Relaxed structures: amorphous SiO2/HfO2 with an oxide layer of 75% W and 25% Th

Each slab has the added oxide between SiO2 below and HfO2 above. Learned potentials melted, quenched and relaxed it. DFT then relaxed only its middle, for up to 12 steps.

A slab (Hf24O118Si24Th2W6), relaxed in r2SCAN:
174
Lattice="10.5 0 0 0 10.5 0 0 0 31" pbc="T T F"
O 9.89 1.242 5.428
O 2.17 0.05 5.469
O 4.675 0.869 5.494
O 7.197 1.579 5.671
O 4.207 8.718 5.831
O 5.341 3.475 5.95
Si 0.76 0.581 6.122
Si 3.661 10.243 6.099
Si 5.706 1.906 6.214
O 4.379 6.017 6.208
O 2.787 3.875 6.311
Si 8.631 1.666 6.422
Si 4.265 4.461 6.663
Si 4.683 7.5 6.821
O 0.191 9.733 6.828
O 1.183 1.843 7.047
O 8.65 3.185 7.011
O 0.354 4.46 6.979
O 6.298 7.531 7.083
Si 1.56 3.396 7.258
O 8.454 5.859 7.386
Si 9.352 4.511 7.615
O 8.646 0.603 7.664
O 3.704 10.429 7.724
O 5.608 1.663 7.831
Si 7.62 7.162 7.97
O 8.622 8.437 7.967
Si 9.533 9.768 7.971
O 3.813 7.754 8.177
O 4.452 4.374 8.288
Si 4.726 0.668 8.754
O 2.054 3.38 8.804
O 9.582 4.357 9.211
O 2.497 5.944 9.341
Si 3.143 4.454 9.351
O 7.05 6.799 9.427
O 10.185 10.075 9.384
O 5.907 10.192 9.434
Si 3.254 7.347 9.61
O 3.916 1.232 10.022
O 2.211 8.47 10.142
O 9.994 1.998 10.649
Si 9.524 3.579 10.646
O 4.565 7.127 10.564
Si 9.808 0.363 10.745
Si 6.182 7.091 10.759
O 3.305 4.202 10.923
Si 6.651 10.078 10.903
O 8.205 0.091 11.024
O 7.985 3.646 11.103
O 6.663 8.516 11.35
Si 4.077 0.788 11.598
O 5.557 3.402 11.642
Si 1.824 9.183 11.564
O 0.473 10.112 11.651
O 10.334 4.451 11.779
O 6.55 5.872 11.751
O 5.635 0.399 11.887
Si 6.83 4.291 11.998
O 3.115 10.064 11.974
Si 4.047 3.554 12.187
O 3.535 2.04 12.445
O 1.797 7.947 12.594
Si 10.267 4.935 13.331
O 7.1 4.121 13.588
O 3.941 4.292 13.61
O 1.113 5.715 13.734
O 8.991 5.852 13.78
O 9.912 0.901 13.906
Si 1.733 7.191 14.007
O 10.109 3.608 14.259
Si 7.675 5.285 14.568
O 1.784 2.222 14.826
O 6.532 6.39 14.837
O 3.161 7 14.77
O 4.486 1.155 14.909
O 0.777 8.111 14.937
W 0.028 1.982 15.062
O 5.246 9.002 15.316
Th 3.692 3.308 15.588
Hf 4.894 6.971 15.716
O 8.027 4.494 15.959
W 4.429 10.368 16.112
O 6.031 2.691 16.265
O 0.462 0.592 16.447
O 9.244 2.348 16.513
O 2.825 9.623 16.519
Hf 0.878 9.058 16.61
O 1.898 4.542 16.71
O 4.682 5.228 16.802
O 8.642 6.835 16.755
O 3.266 1.761 17.25
W 7.421 3.186 17.163
O 9.498 9.307 17.406
O 0.973 7.213 17.57
O 5.263 0.054 17.66
O 4.999 7.584 17.698
Hf 9.535 0.823 18.024
O 7.147 9.144 17.954
W 1.589 5.609 18.081
W 8.405 7.854 18.103
O 7.71 1.685 18.212
O 6.715 4.303 18.371
Hf 2.398 0.919 18.737
Hf 5.245 5.763 18.736
O 1.188 9.774 18.687
O 0.557 1.916 18.865
O 3.094 5.894 18.965
O 7.099 6.864 19.116
O 0.516 4.765 19.182
Hf 5.533 9.022 19.195
O 9.493 7.664 19.64
O 3.889 10.24 19.768
O 9.335 0.104 19.948
O 8.97 3.49 20.006
O 4.424 4.052 20.013
O 4.843 7.322 20.235
O 2.613 2.094 20.428
Hf 0.269 3.041 20.513
Hf 0.363 9.091 20.478
O 6.864 9.349 20.8
O 1.659 7.631 20.88
O 1.795 4.215 21.39
O 6.771 5.162 21.358
Th 7.968 6.982 21.424
O 1.465 10.468 21.367
W 3.502 3.679 21.47
Hf 8.153 0.234 21.561
Hf 3.316 0.309 21.644
O 7.062 1.839 21.623
Hf 3.386 7.251 21.597
Hf 7.957 3.621 21.683
O 9.77 2.091 22.071
O 9.349 5.364 22.119
O 9.485 8.994 22.08
O 4.304 2.096 22.161
O 4.08 5.374 22.157
O 4.146 9.01 22.182
O 3.104 0.217 23.776
O 8.354 0.214 23.769
O 3.113 3.71 23.775
O 8.364 3.704 23.771
O 3.106 7.219 23.779
O 8.357 7.214 23.772
O 0.382 0.215 23.97
O 5.631 0.213 23.971
O 0.391 3.711 23.963
O 5.64 3.712 23.963
O 0.384 7.214 23.97
O 5.632 7.215 23.973
Hf 4.519 1.964 24.258
Hf 9.769 1.964 24.255
Hf 4.524 5.461 24.259
Hf 9.775 5.459 24.254
Hf 4.517 8.965 24.264
Hf 9.769 8.964 24.256
Hf 1.852 0.215 25.36
Hf 7.105 0.212 25.356
Hf 1.856 3.712 25.357
Hf 7.108 3.709 25.354
Hf 1.855 7.214 25.361
Hf 7.107 7.212 25.356
O 3.147 1.964 25.732
O 8.398 1.959 25.729
O 3.151 5.463 25.728
O 8.402 5.458 25.722
O 3.146 8.969 25.736
O 8.398 8.964 25.727
O 0.705 1.967 25.785
O 5.957 1.965 25.784
O 0.711 5.461 25.783
O 5.963 5.46 25.784
O 0.705 8.964 25.783
O 5.958 8.963 25.786

A slab (Hf24O118Si24Th2W6), relaxed in r2SCAN:
174
Lattice="10.5 0 0 0 10.5 0 0 0 31" pbc="T T F"
O 2.688 8.373 5.432
O 8.114 7.74 5.529
O 5.634 8.903 5.472
O 8.917 5.226 5.764
O 0.233 7.231 5.753
O 9.83 2.774 5.977
O 2.514 5.866 6.102
Si 4.132 8.754 6.134
O 7.098 3.295 6.181
Si 9.237 6.753 6.192
O 1.936 1.716 6.252
Si 1.753 7.309 6.279
Si 7.04 8.724 6.276
O 4.581 2.198 6.442
O 4.945 4.82 6.423
Si 8.638 3.799 6.478
O 7.721 10.191 6.495
O 3.812 10.216 6.742
O 10.269 0.332 6.848
Si 0.407 1.832 6.804
Si 5.612 3.394 6.846
Si 3.354 1.25 6.953
Si 3.883 5.871 6.997
O 4.424 7.41 7.022
Si 8.854 0.055 7.608
O 9.16 6.843 7.815
O 6.888 8.104 7.798
O 1.863 7.658 7.899
O 8.757 3.938 8.104
O 0.353 2.418 8.342
O 3.043 1.366 8.522
O 8.46 1.379 8.458
O 5.71 3.415 8.45
O 3.432 5.638 8.552
Si 8.254 7.881 8.669
O 9.001 9.326 8.652
Si 9.342 2.672 8.936
Si 2.546 6.866 9.177
Si 2.91 2.091 9.957
O 1.997 3.419 10.122
Si 5.656 3.378 10.054
O 1.534 6.001 10.129
O 3.329 7.928 10.085
O 7.97 7.376 10.172
O 4.369 2.508 10.493
O 9.405 2.947 10.52
O 6.896 2.557 10.62
O 5.703 4.859 10.725
O 2.262 0.976 10.903
Si 1.986 4.737 11.042
Si 8.202 2.533 11.55
O 10.097 7.142 11.677
Si 8.485 7.379 11.72
Si 3.532 7.946 11.703
O 0.923 9.389 11.737
O 8.416 0.951 11.837
O 3.399 4.932 11.769
Si 4.909 5.44 12.026
Si 2.184 10.372 12.028
O 4.847 7.085 12.051
O 3.564 9.51 12.148
O 8.251 8.879 12.331
O 1.026 4.543 12.368
O 2.223 7.304 12.436
Si 0.727 7.949 12.488
O 7.811 6.315 12.699
O 8.059 3.382 12.889
Si 8.389 10.326 12.951
O 1.822 0.566 13.439
O 5.435 4.91 13.439
O 0.107 2.55 13.791
O 7.066 0.042 13.935
O 9.671 0.06 13.911
O 0.251 8.058 14.022
Si 0.436 1.034 14.089
W 0.98 4.256 14.2
Th 7.413 4.904 14.363
O 4.425 0.925 14.509
O 1.584 5.867 14.774
O 9.87 4.821 14.871
W 5.983 0.843 15.164
O 2.102 3.375 15.306
O 6.532 2.48 15.428
Hf 10.414 6.847 15.544
O 8.438 6.794 15.645
O 0.813 0.913 15.699
O 6.091 6.371 16.708
O 10.377 8.687 16.655
O 5.96 10.219 16.717
O 3.24 5.803 16.876
O 8.872 0.285 16.96
O 2.447 9.474 17.026
W 0.82 10.134 16.963
O 7.999 4.47 17.206
O 3.728 1.307 17.457
Th 2.911 3.328 17.553
O 4.998 4.093 17.575
O 10.217 6.356 17.599
Hf 8.03 6.459 17.631
W 4.642 6.216 17.835
O 7.584 8.526 18.022
W 7.575 10.322 17.988
O 4.445 7.996 18.139
Hf 4.186 10.04 18.173
O 6.688 1.535 18.297
O 1.042 4.369 18.417
O 0.605 0.576 18.46
Hf 6.732 3.686 18.459
O 6.629 5.709 19.161
W 0.262 5.68 19.364
O 3.951 5.614 19.476
O 8.215 0.008 19.721
O 8.97 6.462 19.675
O 2.547 2.477 19.834
O 2.986 10.061 19.79
O 5.521 10.156 19.788
O 7.977 2.937 19.954
O 1.551 6.645 20.046
O 5.382 3.082 20.196
Hf 1.355 0.763 20.374
Hf 6.554 1.394 20.467
O 10.395 4.532 20.767
O 0.377 9.556 20.851
Hf 7.334 6.495 21.04
O 5.438 7.094 21.237
O 10.313 1.553 21.311
Hf 3.563 6.471 21.287
Hf 3.789 2.831 21.372
Hf 9.148 3.176 21.5
Hf 4.106 9.936 21.477
Hf 9.155 9.986 21.517
O 5.124 1.183 21.847
O 8.021 8.296 21.825
O 3.009 4.64 21.934
O 2.972 8.295 21.939
O 2.671 1.014 21.959
O 7.895 1.224 21.995
O 7.788 4.78 21.963
O 3.931 2.973 23.61
O 9.182 2.965 23.612
O 3.937 6.465 23.61
O 9.185 6.468 23.609
O 3.936 9.963 23.612
O 9.185 9.965 23.611
O 1.406 2.966 23.807
O 6.656 2.966 23.806
O 1.412 6.468 23.801
O 6.661 6.467 23.809
O 1.409 9.967 23.807
O 6.659 9.965 23.803
Hf 2.522 1.217 24.096
Hf 7.773 1.216 24.096
Hf 2.524 4.717 24.094
Hf 7.773 4.716 24.095
Hf 2.528 8.217 24.095
Hf 7.777 8.216 24.096
Hf 5.185 2.966 25.193
Hf 10.436 2.965 25.195
Hf 5.19 6.466 25.195
Hf 10.443 6.466 25.191
Hf 5.193 9.964 25.194
Hf 10.44 9.964 25.195
O 1.085 1.215 25.623
O 3.896 1.222 25.564
O 6.336 1.215 25.619
O 9.145 1.217 25.568
O 1.086 4.717 25.617
O 3.893 4.719 25.57
O 6.335 4.715 25.62
O 9.146 4.719 25.566
O 1.092 8.215 25.618
O 3.901 8.216 25.57
O 6.342 8.218 25.621
O 9.152 8.218 25.569

A slab (Hf24O118Si24Th2W6), relaxed in r2SCAN:
174
Lattice="10.5 0 0 0 10.5 0 0 0 31" pbc="T T F"
O 8.064 9.692 5.378
O 6.904 7.275 5.619
O 8.141 2.042 5.819
O 1.685 6.778 5.889
O 9.667 7.594 5.893
O 1.143 9.414 5.883
O 4.306 6.373 6.015
Si 8.178 8.204 6.083
O 1.596 1.596 6.197
O 2.412 4.269 6.257
Si 8.206 0.493 6.373
Si 0.683 7.931 6.417
Si 2.838 5.842 6.543
O 10.346 3.455 6.572
Si 5.647 7.048 6.671
Si 0.858 0.258 6.765
Si 1.409 3.101 6.83
O 9.749 0.4 6.887
Si 8.802 3.103 6.896
O 8.108 4.556 7.071
O 5.395 8.51 7.401
O 6.993 0.261 7.467
O 7.948 8.412 7.704
O 6.148 6.028 7.82
O 0.767 7.976 8.047
O 2.857 6.079 8.137
Si 6.639 9.309 8.136
O 8.52 2.298 8.292
O 1.36 10.481 8.288
O 1.627 2.932 8.417
Si 7.375 5.182 8.388
Si 0.899 9.18 9.138
O 8.209 6.351 9.18
O 6.852 3.969 9.322
Si 2.414 6.588 9.623
O 6.471 8.779 9.645
Si 1.031 3.812 9.722
O 9.927 3.832 9.727
O 4.167 3.3 9.757
Si 8.824 2.669 9.913
O 1.998 8.151 9.929
O 1.378 5.368 9.958
Si 7.368 7.431 10.108
O 10.319 9.561 10.218
O 3.569 0.56 10.366
O 9.592 1.405 10.68
O 3.618 6.406 10.777
W 3.328 2.191 10.861
O 1.577 2.886 10.958
O 6.487 6.435 11.021
O 8.448 8.258 10.959
O 7.96 3.132 11.289
Th 5.69 4.431 11.265
Si 10.206 0.117 11.428
O 1.136 0.083 12.212
O 4.306 2.626 12.267
Si 3.47 7.113 12.278
O 3.159 8.701 12.252
Si 8.492 8.517 12.518
O 9.185 10.042 12.639
Si 8.119 3.379 12.941
O 2.159 6.406 12.967
O 4.862 6.755 13.04
O 9.45 7.342 12.984
Si 2.146 9.625 13.121
O 6.636 3.875 13.267
O 9.187 4.579 13.274
O 7.074 8.544 13.282
O 8.515 1.961 13.644
O 3.052 0.186 13.929
Si 9.202 6.073 13.945
O 1.337 8.594 14.117
Si 1.502 6.959 14.368
O 7.681 6.349 14.512
W 6.064 7.469 14.531
O 4.812 8.884 14.584
O 0.098 6.21 14.805
W 9.063 0.584 14.861
O 2.771 4.074 14.946
O 5.395 1.011 15.011
Si 4.233 10.376 15.009
O 0.146 1.033 15.255
O 9.027 9.324 15.263
O 5.155 6.047 15.412
O 2.614 6.654 15.498
W 3.674 5.073 15.991
O 6.584 8.141 16.128
O 8.019 1.052 16.258
Hf 6.176 2.242 16.333
O 4.856 3.697 16.536
O 3.558 10.297 16.47
O 7.691 3.617 16.984
O 8.562 6.403 17.201
Th 8.317 8.661 17.507
O 3.048 5.42 17.737
O 5.684 1.221 17.919
W 8.581 4.816 17.99
O 2.363 8.061 17.985
Hf 2.535 10.044 18.11
O 1.247 1.04 18.242
O 10.271 4.413 18.316
O 10.144 8.827 18.482
Si 2.884 6.727 18.684
O 7.271 7.741 19.434
O 4.008 2.658 19.519
O 4.25 7.026 19.544
O 4.138 10.086 19.492
O 7.835 4.921 19.598
W 5.285 1.46 19.72
O 1.875 6.313 19.918
Hf 0.608 1.412 20.065
O 6.608 2.574 20.104
O 1.649 3.215 20.134
O 9.858 6.597 20.14
O 1.68 9.935 20.101
Hf 5.586 8.493 20.212
O 6.553 10.314 20.153
O 9.644 2.817 20.447
Hf 0.161 8.47 20.441
Hf 0.291 4.743 20.462
O 9.67 10.478 20.561
Hf 8.203 6.539 21.429
O 4.374 1.224 21.504
Hf 3.119 3.155 21.476
Hf 7.98 3.315 21.536
O 4.141 4.827 21.49
Hf 3.147 6.504 21.586
Hf 3.032 10.064 21.579
Hf 8.02 10.063 21.588
O 4.176 8.375 21.72
O 9.232 8.334 21.823
O 1.716 1.304 21.914
O 9.385 4.882 21.892
O 6.76 8.294 21.932
O 1.652 4.909 22.036
O 6.888 4.965 22.031
O 1.625 8.285 21.98
O 7.404 1.399 22.134
O 2.834 3.113 23.655
O 8.089 3.11 23.663
O 2.838 6.609 23.655
O 8.089 6.603 23.66
O 2.834 10.106 23.654
O 8.083 10.112 23.662
O 5.559 3.109 23.848
O 0.304 10.109 23.846
O 0.31 3.113 23.859
O 0.31 6.613 23.852
O 5.562 6.609 23.856
O 5.558 10.112 23.857
Hf 1.419 1.359 24.135
Hf 6.674 1.361 24.146
Hf 1.425 4.863 24.14
Hf 6.676 4.858 24.143
Hf 1.423 8.363 24.137
Hf 6.672 8.36 24.143
Hf 4.086 3.109 25.239
Hf 9.337 3.11 25.25
Hf 4.086 6.608 25.242
Hf 9.339 6.609 25.244
Hf 4.083 10.109 25.241
Hf 9.337 10.108 25.243
O 2.787 1.359 25.607
O 8.04 1.363 25.622
O 2.788 4.864 25.617
O 8.04 4.859 25.621
O 2.791 8.361 25.612
O 8.043 8.359 25.613
O 5.228 1.364 25.667
O 10.482 1.355 25.663
O 5.23 4.855 25.662
O 10.484 4.864 25.668
O 5.232 8.358 25.667
O 10.485 8.362 25.665

A slab (Hf24O118Si24Th2W6), relaxed in r2SCAN:
174
Lattice="10.5 0 0 0 10.5 0 0 0 31" pbc="T T F"
O 3.106 8.949 5.407
O 0.48 10.253 5.436
O 5.95 8.423 5.558
O 4.925 0.256 5.887
O 8.492 9.428 5.994
O 8.967 1.576 6.136
Si 4.584 9.181 6.084
Si 1.683 9.349 6.13
O 7.892 6.78 6.233
Si 9.61 0.079 6.314
Si 7.364 8.308 6.402
O 0.907 7.991 6.523
O 6.48 2.259 6.65
O 8.209 4.13 6.826
O 10.202 5.732 6.945
Si 5.309 1.259 7.091
Si 8.014 2.541 7.058
Si 8.597 5.654 7.177
O 2.145 10.183 7.441
O 3.987 2.076 7.46
Si 0.682 6.831 7.601
O 4.511 8.769 7.678
O 10.131 0.107 7.871
O 2.105 6.207 7.973
O 7.072 8.589 7.985
Si 1.116 0.447 8.435
O 5.833 0.377 8.354
O 1.533 2.036 8.42
O 8.243 2.182 8.63
Si 5.747 9.278 8.624
Si 3.064 2.583 8.658
O 3.358 4.165 8.725
O 8.265 6.064 8.726
O 0.012 7.313 9.006
Si 2.675 5.5 9.293
O 3.991 6.29 9.835
Si 9.12 6.933 9.784
O 1.307 10.345 9.906
O 3.674 1.937 10.006
O 5.703 8.913 10.203
Si 8.488 2.395 10.254
O 8.153 8.075 10.376
O 1.661 5.442 10.547
O 10.082 2.119 10.653
O 8.223 3.918 10.817
O 1.86 8.029 10.971
O 7.392 1.514 11.115
O 9.533 6.123 11.116
Si 6.717 8.017 11.133
O 4.457 4.158 11.316
Si 4.625 5.787 11.253
O 6.083 6.499 11.274
Si 1.339 9.513 11.266
Si 3.78 2.666 11.438
Si 1.898 6.596 11.7
Si 0.529 2.609 11.948
O 2.175 2.809 11.858
Si 9.057 4.814 11.896
O 10.427 9.584 12.119
O 4.87 1.781 12.274
O 3.463 6.376 12.297
O 10.342 3.997 12.394
Si 6.493 1.63 12.496
O 2.151 10.288 12.481
O 6.921 8.531 12.631
O 1.083 6.42 13.034
O 0.256 1.556 13.134
O 6.944 3.017 13.231
Si 0.693 0.017 13.271
O 8.207 5.267 13.266
O 6.856 0.428 13.504
O 5.383 5.206 13.498
Si 7.186 9.399 13.988
W 6.785 4.584 14.253
Th 2.489 5.726 14.648
O 8.702 9.24 14.582
O 1.16 3.783 14.757
O 0.6 10.076 14.789
O 6.149 8.873 15.12
O 1.005 7.562 15.434
O 4.147 4.075 15.568
O 6.608 3.185 15.709
O 6.576 5.634 15.811
W 10.171 8.671 15.776
O 9.421 2.455 15.941
O 3.592 6.921 16.106
O 9.038 7.314 16.263
W 0.527 3.627 16.431
O 1.773 5.06 16.843
O 7.298 0.747 16.873
Th 5.662 7.718 16.902
W 7.975 2.306 17.039
W 5.196 4.111 16.994
O 9.669 4.704 17.17
O 1.249 2.379 17.33
O 10.451 9.375 17.417
O 4.846 5.675 17.796
O 6.844 3.65 17.973
Hf 2.648 6.467 18.042
O 4.207 3.183 18.149
Hf 9.278 6.436 18.119
O 0.703 7.095 18.241
O 7.591 7.644 18.32
O 3.764 8.17 18.298
O 8.637 2.248 18.729
Hf 0.502 8.913 19.504
O 8.661 5.035 19.623
O 2.933 5.103 19.608
O 9.179 9.921 19.819
O 2.185 10.088 19.804
O 5.571 2.179 19.914
O 2.451 2.506 19.905
O 5.791 9.889 19.891
Hf 7.372 3.437 20.021
O 5.652 7.453 19.973
O 5.626 4.588 20.089
O 9.573 7.433 20.137
W 4.015 3.265 20.232
Hf 7.463 8.581 20.168
O 2.01 7.574 20.295
Hf 3.943 8.612 20.299
O 7.633 1.858 21.305
Hf 5.792 0.714 21.382
Hf 9.312 0.65 21.42
Hf 2.09 0.875 21.353
O 0.358 1.845 21.379
Hf 2.32 5.913 21.385
Hf 9.123 5.887 21.398
Hf 5.734 6.071 21.428
O 7.488 7.149 21.634
O 4.004 1.961 21.68
O 3.848 4.47 21.827
O 0.482 5.119 21.767
O 3.986 7.106 21.764
O 0.485 9.789 21.795
O 7.519 4.566 21.857
O 3.997 9.948 21.852
O 7.465 9.867 21.888
O 2.221 0.515 23.512
O 5.723 0.515 23.516
O 9.223 0.516 23.516
O 2.224 5.767 23.521
O 5.723 5.763 23.519
O 9.226 5.767 23.518
O 2.226 3.239 23.711
O 5.725 3.236 23.712
O 9.226 3.24 23.716
O 2.226 8.488 23.714
O 5.726 8.486 23.71
O 9.224 8.488 23.712
Hf 0.475 4.354 24.003
Hf 3.976 4.353 24.001
Hf 7.476 4.351 24
Hf 0.474 9.602 23.997
Hf 3.977 9.6 23.996
Hf 7.476 9.602 23.999
Hf 2.225 1.764 25.098
Hf 5.724 1.764 25.102
Hf 9.225 1.764 25.102
Hf 2.224 7.017 25.106
Hf 5.725 7.015 25.102
Hf 9.224 7.016 25.103
O 0.475 0.469 25.469
O 3.975 0.469 25.467
O 7.476 0.468 25.473
O 0.478 2.91 25.526
O 3.975 2.91 25.526
O 7.474 2.91 25.528
O 0.474 5.721 25.477
O 3.976 5.719 25.474
O 7.475 5.72 25.472
O 0.474 8.163 25.526
O 3.976 8.161 25.526
O 7.473 8.161 25.527

A slab (Hf24O118Si24Th2W6), relaxed in r2SCAN:
174
Lattice="10.5 0 0 0 10.5 0 0 0 30" pbc="T T F"
O 5.563 3.87 5.029
O 8.309 4.967 5.043
O 2.836 3.386 5.264
O 0.028 6.51 5.303
O 0.514 9.245 5.419
O 0.252 3.848 5.527
O 1.137 1.319 5.721
Si 7.028 4.199 5.731
Si 9.777 5.136 5.765
O 6.629 0.207 5.924
O 9.182 0.542 5.943
O 7.637 2.713 5.939
Si 4.324 3.213 5.905
O 4.456 1.588 6.034
Si 1.472 2.885 6
Si 0.607 7.782 6.133
O 4.326 9.26 6.083
Si 0.201 0.11 6.254
Si 7.81 1.194 6.439
Si 5.103 0.162 6.476
O 2.194 7.564 6.451
O 6.644 5.121 7.026
Si 3.623 8.075 7.022
O 4.559 6.758 7.235
O 4.365 4.037 7.328
O 9.522 5.233 7.352
O 10.154 7.907 7.456
O 1.792 2.909 7.591
Si 5.218 5.362 7.794
O 0.399 10.289 7.876
O 7.838 1.337 8.041
O 5.194 0.178 8.083
O 3.38 8.829 8.447
Si 10.381 8.952 8.688
Si 9.936 4.835 8.849
Si 1.403 3.569 8.991
O 1.057 5.207 9.017
O 10.29 3.232 9.144
Si 4.496 9.738 9.188
O 5.21 5.485 9.371
Si 7.339 1.654 9.555
O 9.174 8.472 9.749
O 8.777 5.331 9.85
O 1.091 8.937 9.791
O 5.747 1.922 9.887
O 2.5 3.093 10.04
O 5.776 9.066 9.956
O 3.795 0.211 10.264
O 7.805 0.315 10.337
O 7.958 2.953 10.264
Si 4.827 1.21 11.026
Si 7.999 4.397 10.957
Si 5.118 5.582 10.981
Si 6.759 9.79 11.044
O 6.586 5.041 11.411
Si 9.108 8.233 11.394
Si 1.313 9.221 11.373
O 3.888 4.707 11.546
O 4.795 7.078 11.493
Si 2.988 3.376 11.571
O 2.32 8.046 11.85
O 1.673 0.199 11.89
O 5.835 0.305 11.948
O 7.632 8.73 11.865
O 4.039 2.188 12.006
O 9.3 6.783 12.081
O 10.308 9.098 12.068
O 8.872 4.289 12.32
O 1.715 3.275 12.509
Si 3.735 7.708 12.569
Si 9.184 5.623 13.214
O 4.25 9.126 13.179
Th 0.648 1.519 13.331
O 8.729 1.406 13.788
O 3.643 6.691 13.801
O 0.063 5.277 13.991
O 6.874 3.414 14.205
O 8.043 5.96 14.329
Hf 4.229 10.486 14.557
O 2.487 0.913 14.733
W 7.46 1.982 14.913
O 6.044 0.784 14.956
O 1.55 8.046 15.004
O 0.646 2.931 15.096
O 8.948 8.112 15.235
O 0.114 10.484 15.465
Hf 3.619 7.264 15.687
W 0.067 8.703 15.723
W 0.657 4.823 15.758
O 2.253 5.565 15.82
O 5.771 6.895 15.773
O 3.983 9.227 16.006
W 7.529 6.612 16.061
O 10.025 5.997 16.417
O 8.408 2.325 16.451
O 3.448 2.645 16.598
O 6.083 2.943 16.823
Th 1.485 1.61 16.899
O 7.509 5.106 16.923
O 0.683 3.747 17.318
O 0.356 8.535 17.442
O 7.71 7.772 17.489
O 3.279 7.32 17.719
W 4.674 3.094 17.867
O 3.798 4.833 18.033
Hf 7.847 3.192 18.291
O 4.791 1.508 18.684
O 9.6 2.11 18.778
O 2.192 10.235 18.807
O 2.117 2.432 18.995
O 9.073 4.592 19.017
Hf 3.921 8.917 19.049
O 5.833 9.617 19.042
O 5.946 4.074 19.088
O 1.387 5.442 19.085
O 9.253 9.971 19.061
W 3.032 6.026 19.255
Hf 7.676 8.684 19.342
Hf 0.424 3.55 19.475
Hf 0.594 8.808 19.479
O 4.743 7.136 19.689
O 7.347 1.849 19.89
O 9.642 7.553 19.885
O 2.276 7.728 19.929
O 7.245 6.993 20.342
Hf 5.635 0.788 20.53
Hf 9.2 0.9 20.489
Hf 2.328 1.073 20.606
Hf 5.805 5.596 20.564
Hf 9.043 5.808 20.643
O 3.742 5.071 20.694
O 0.45 2.011 20.884
O 3.907 9.904 20.86
O 4.034 1.944 21.027
O 0.457 9.993 21.037
O 7.463 9.995 21.028
O 0.16 4.683 21.111
O 7.449 4.598 21.155
O 2.137 0.626 22.695
O 5.642 0.624 22.694
O 9.14 0.628 22.695
O 2.146 5.877 22.708
O 5.645 5.876 22.708
O 9.148 5.881 22.714
O 2.141 3.35 22.899
O 5.644 3.349 22.897
O 9.143 3.353 22.903
O 2.146 8.597 22.892
O 5.644 8.595 22.893
O 9.145 8.6 22.901
Hf 0.394 4.468 23.196
Hf 3.893 4.465 23.188
Hf 7.393 4.467 23.194
Hf 0.396 9.715 23.177
Hf 3.895 9.713 23.174
Hf 7.393 9.713 23.178
Hf 2.14 1.875 24.283
Hf 5.642 1.875 24.282
Hf 9.141 1.875 24.284
Hf 2.147 7.13 24.29
Hf 5.644 7.129 24.291
Hf 9.147 7.132 24.297
O 3.892 0.582 24.646
O 0.389 0.58 24.652
O 7.39 0.58 24.651
O 0.391 3.022 24.717
O 3.892 3.023 24.712
O 7.39 3.022 24.716
O 0.402 5.834 24.672
O 3.897 5.833 24.663
O 7.395 5.834 24.669
O 0.399 8.278 24.71
O 3.895 8.278 24.711
O 7.393 8.277 24.712
